Relaxed structures: P6/mmm SrAg5(0001) on R-3c NaNO3(0001)

3 cells of SrAg5(0001) on 4 of NaNO3(0001), with [01-10] along [1-210]; the film is strained by +2.0% and +2.0% in the plane and −1.6% along its normal. The learned potential PET-MAD placed the film on the substrate, for up to three pairs of terminations. DFT then relaxed up to 6 Å on each side of the interface, with the rest of the substrate held and the rest of the film rigid, and the same atoms of each slab alone.

The strained slab of P6/mmm SrAg5(0001) alone (45 Ag and 9 Sr atoms), relaxed in r2SCAN+rVV10:
54
Lattice="-10.0689 0 0 5.0344 -8.7199 0 0 0 25.6" pbc="T T F"
Ag -3.291 -6.207 7.185
Ag 3.46 -6.139 7.185
Ag 1.744 -3.3 7.185
Ag -1.575 -3.232 7.185
Ag -3.291 -0.394 7.185
Ag -6.609 -0.326 7.185
Sr 0.084 -6.172 7.431
Sr -4.95 -3.266 7.431
Sr 0.084 -0.359 7.431
Ag -2.433 -7.626 9.45
Ag 2.602 -7.626 9.444
Ag -4.95 -6.172 9.449
Ag -2.433 -4.719 9.444
Ag 2.601 -4.72 9.45
Ag 0.085 -3.266 9.449
Ag -7.467 -1.813 9.444
Ag -2.433 -1.813 9.45
Ag -4.95 -0.359 9.449
Ag -3.277 -6.185 11.7
Ag 3.448 -6.164 11.7
Ag -1.587 -3.257 11.7
Ag 1.757 -3.279 11.7
Ag -6.621 -0.35 11.7
Ag -3.277 -0.372 11.7
Sr 0.085 -6.174 11.768
Sr -4.949 -3.268 11.768
Sr 0.085 -0.361 11.768
Ag -2.431 -7.629 13.956
Ag 2.603 -7.629 13.956
Ag -4.948 -6.175 13.956
Ag -2.431 -4.722 13.956
Ag 2.603 -4.722 13.956
Ag 0.086 -3.269 13.956
Ag -7.466 -1.815 13.956
Ag -2.431 -1.815 13.956
Ag -4.948 -0.362 13.956
Ag -3.268 -6.172 16.179
Ag 3.444 -6.169 16.179
Ag -1.59 -3.262 16.179
Ag 1.766 -3.266 16.179
Ag -6.625 -0.355 16.179
Ag -3.268 -0.359 16.179
Sr 0.088 -6.174 16.308
Sr -4.946 -3.267 16.308
Sr 0.088 -0.36 16.308
Ag -2.437 -7.626 18.39
Ag 2.599 -7.623 18.388
Ag -4.952 -6.17 18.39
Ag -2.435 -4.717 18.388
Ag 2.597 -4.72 18.39
Ag 0.082 -3.263 18.39
Ag -7.47 -1.81 18.388
Ag -2.437 -1.813 18.39
Ag -4.952 -0.356 18.39

The interface (45 Ag, 28 N, 28 Na, 84 O and 9 Sr atoms), relaxed in r2SCAN+rVV10:
194
Lattice="-10.0689 0 0 5.0344 -8.7199 0 0 0 46.08" pbc="T T F"
O -1.306 -7.105 7.021
O -3.823 -2.745 7.021
O -2.838 -8.644 7.058
N -2.511 -7.435 7.088
O -5.356 -4.284 7.058
N -5.028 -3.075 7.088
O -3.401 -6.561 7.214
O -5.918 -2.201 7.214
Na -2.733 -4.518 8.1
Na -5.25 -0.158 8.1
Na -4.811 -8.519 8.301
Na -7.328 -4.159 8.301
O 0.628 -4.703 9.249
O -1.889 -0.343 9.249
O 0.612 -6.869 9.409
N 0.002 -5.78 9.421
O -1.905 -2.509 9.409
N -2.515 -1.42 9.421
O -6.295 -5.821 9.582
O -1.23 -5.746 9.606
O -8.812 -1.461 9.582
O -3.748 -1.386 9.606
N -5.052 -5.797 9.743
N -7.57 -1.437 9.743
O -4.44 -4.712 9.773
O -6.958 -0.352 9.773
O -4.43 -6.872 9.873
O -6.947 -2.512 9.873
Na 2.481 -7.324 10.866
Na -0.036 -2.964 10.866
Na -2.459 -7.198 11.046
Na -4.976 -2.838 11.046
O 1.869 -5.455 12.223
O -0.648 -1.095 12.223
O -3.814 -8.716 12.325
O 4.365 -7.654 12.34
O -0.574 -7.616 12.329
O -6.332 -4.356 12.325
O -1.237 -4.371 12.308
N 2.487 -4.367 12.295
O -3.091 -3.256 12.329
O 1.848 -3.294 12.34
O -3.755 -0.011 12.308
N -0.03 -0.007 12.295
N 0.03 -8.708 12.352
O -3.128 -5.417 12.402
N -2.487 -4.348 12.352
O -5.645 -1.057 12.402
Na -5.034 -5.813 13.695
Na 0 -5.813 13.695
Na -7.552 -1.453 13.695
Na -2.517 -1.453 13.695
O -1.888 -8.356 15.024
O 3.146 -8.356 15.024
O -3.775 -7.267 15.024
N -2.517 -7.267 15.024
O 1.259 -7.267 15.024
N 2.517 -7.267 15.024
O -1.888 -6.177 15.024
O 3.146 -6.177 15.024
O -4.405 -3.996 15.024
O 0.629 -3.996 15.024
O -6.293 -2.907 15.024
N -5.035 -2.907 15.024
O -1.258 -2.907 15.024
N 0 -2.907 15.024
O -4.405 -1.817 15.024
O 0.629 -1.817 15.024
Na -2.517 -4.36 16.354
Na 2.517 -4.36 16.354
Na -5.035 0 16.354
Na 0 0 16.354
O -5.664 -6.903 17.684
O -0.629 -6.903 17.684
N -5.034 -5.813 17.684
O -3.776 -5.813 17.684
N 0 -5.813 17.684
O 1.258 -5.813 17.684
O -5.664 -4.724 17.684
O -0.629 -4.724 17.684
O -8.181 -2.543 17.684
O -3.146 -2.543 17.684
N -7.552 -1.453 17.684
O -6.293 -1.453 17.684
N -2.517 -1.453 17.684
O -1.259 -1.453 17.684
O -8.181 -0.364 17.684
O -3.146 -0.364 17.684
Na -2.517 -7.267 19.014
Na 2.517 -7.267 19.014
Na -5.035 -2.907 19.014
Na 0 -2.907 19.014
O -6.997 -3.28 20.245
N 5.009 -8.709 20.35
O -4.445 -7.622 20.312
O -6.917 -5.445 20.345
O 1.236 -4.431 20.306
N 2.488 -4.385 20.302
O -4.371 -1.084 20.326
O -1.874 -5.452 20.397
N -2.473 -4.356 20.432
O -3.723 -4.323 20.392
O 0.607 -1.069 20.352
O -6.248 -0.005 20.352
N -5 -0.003 20.383
O -1.278 -0.004 20.383
O 0.663 -7.643 20.479
O -1.818 -3.288 20.513
Na -7.576 -1.505 21.643
Na -5.035 -5.794 21.677
Na 0.019 -5.799 21.811
Na -2.533 -1.416 21.792
O -5.737 -3.843 22.825
O -5.563 -1.681 22.84
O -3.15 -8.359 22.914
O 1.169 -3.075 22.874
N -5.041 -2.812 22.944
N -2.515 -7.289 23.013
O 3.808 -7.265 23.013
O -3.122 -6.193 22.99
O -1.269 -7.294 23.135
N -0.054 -3.038 23.137
N 2.57 -7.261 23.173
O 1.925 -6.194 23.161
O -3.808 -2.898 23.166
O -0.674 -1.948 23.16
O 1.977 -8.357 23.355
O -0.668 -4.105 23.389
Na 0.043 -0.091 24.33
Na -2.733 -4.484 24.522
Na -7.447 -4.183 24.466
Na -5.042 -0.051 24.504
O -8.588 -1.691 25.318
O -4.925 -4.751 25.434
O -6.459 -2.149 25.405
N -7.393 -1.292 25.403
O -4.575 -6.903 25.484
N -5.376 -5.93 25.493
O 3.464 -6.113 25.637
O -7.134 -0.082 25.598
Ag -3.817 -7.654 27.728
Ag 1.144 -7.622 27.714
Ag -1.319 -6.115 27.721
Ag -6.366 -3.275 27.738
Ag -3.851 -1.771 27.742
Ag -1.394 -0.353 27.748
Ag 1.159 -4.74 27.759
Ag -3.699 -4.592 27.793
Ag 0.959 -1.916 27.785
Sr -6.414 -0.365 29.744
Sr -6.36 -6.146 29.765
Sr -1.36 -3.255 29.82
Ag -3.014 -6.188 29.944
Ag -8.028 -3.253 29.948
Ag -9.756 -0.33 29.948
Ag 0.328 -6.226 29.971
Ag -4.746 -3.247 29.965
Ag -3.05 -0.286 29.974
Ag -3.876 -7.616 32.195
Ag 1.155 -7.618 32.221
Ag -1.359 -6.161 32.195
Ag -3.869 -4.709 32.183
Ag 1.159 -4.708 32.184
Ag -6.394 -3.259 32.208
Ag -8.909 -1.806 32.182
Ag -3.872 -1.803 32.19
Ag -1.355 -0.35 32.192
Sr -6.392 -6.164 34.443
Ag -3.036 -6.164 34.443
Ag 0.32 -6.164 34.443
Ag -8.071 -3.257 34.443
Ag -4.714 -3.257 34.443
Sr -1.358 -3.257 34.443
Ag -9.749 -0.351 34.443
Sr -6.393 -0.351 34.443
Ag -3.036 -0.351 34.443
Ag -3.88 -7.617 36.695
Ag 1.155 -7.619 36.693
Ag -1.359 -6.162 36.693
Ag -3.879 -4.713 36.693
Ag 1.155 -4.71 36.695
Ag -6.394 -3.256 36.693
Ag -8.914 -1.806 36.693
Ag -3.88 -1.803 36.695
Ag -1.359 -0.349 36.693
Sr -6.392 -6.16 38.716
Sr -1.358 -3.253 38.716
Sr -6.392 -0.347 38.716
Ag -3.037 -6.154 38.954
Ag 0.314 -6.165 38.958
Ag -4.721 -3.258 38.958
Ag -8.071 -3.247 38.954
Ag -9.755 -0.351 38.958
Ag -3.037 -0.34 38.954

The strained slab of P6/mmm SrAg5(0001) alone (45 Ag and 9 Sr atoms), relaxed in r2SCAN+rVV10:
54
Lattice="-10.0689 0 0 5.0344 -8.7199 0 0 0 25.6" pbc="T T F"
Ag -3.931 -7.673 7.197
Ag 1.104 -7.673 7.187
Ag -1.413 -6.22 7.188
Ag -3.93 -4.767 7.187
Ag 1.103 -4.766 7.197
Ag -6.448 -3.313 7.188
Ag -8.965 -1.86 7.187
Ag -3.931 -1.86 7.197
Ag -1.413 -0.407 7.188
Sr -6.447 -6.22 9.215
Sr -1.413 -3.314 9.215
Sr -6.447 -0.407 9.215
Ag -3.079 -6.2 9.399
Ag 0.254 -6.241 9.399
Ag -8.113 -3.293 9.399
Ag -4.781 -3.335 9.399
Ag -9.815 -0.428 9.399
Ag -3.079 -0.386 9.399
Ag -3.929 -7.674 11.627
Ag 1.105 -7.674 11.634
Ag -1.412 -6.22 11.634
Ag -3.929 -4.768 11.634
Ag 1.105 -4.767 11.627
Ag -6.446 -3.313 11.634
Ag -8.964 -1.861 11.634
Ag -3.929 -1.86 11.627
Ag -1.412 -0.407 11.634
Sr -6.445 -6.222 13.876
Ag -3.088 -6.222 13.876
Ag 0.268 -6.222 13.876
Ag -8.123 -3.315 13.876
Ag -4.766 -3.315 13.876
Sr -1.41 -3.315 13.876
Ag -9.801 -0.408 13.876
Sr -6.445 -0.408 13.876
Ag -3.088 -0.408 13.876
Ag -3.932 -7.674 16.129
Ag 1.103 -7.677 16.126
Ag -1.411 -6.22 16.126
Ag -3.931 -4.77 16.126
Ag 1.103 -4.768 16.129
Ag -6.446 -3.313 16.126
Ag -8.966 -1.864 16.126
Ag -3.932 -1.861 16.129
Ag -1.411 -0.406 16.126
Sr -6.444 -6.218 18.15
Sr -1.41 -3.311 18.15
Sr -6.444 -0.404 18.15
Ag -3.089 -6.211 18.388
Ag 0.261 -6.222 18.391
Ag -8.123 -3.305 18.388
Ag -4.773 -3.316 18.391
Ag -9.807 -0.409 18.391
Ag -3.089 -0.398 18.388
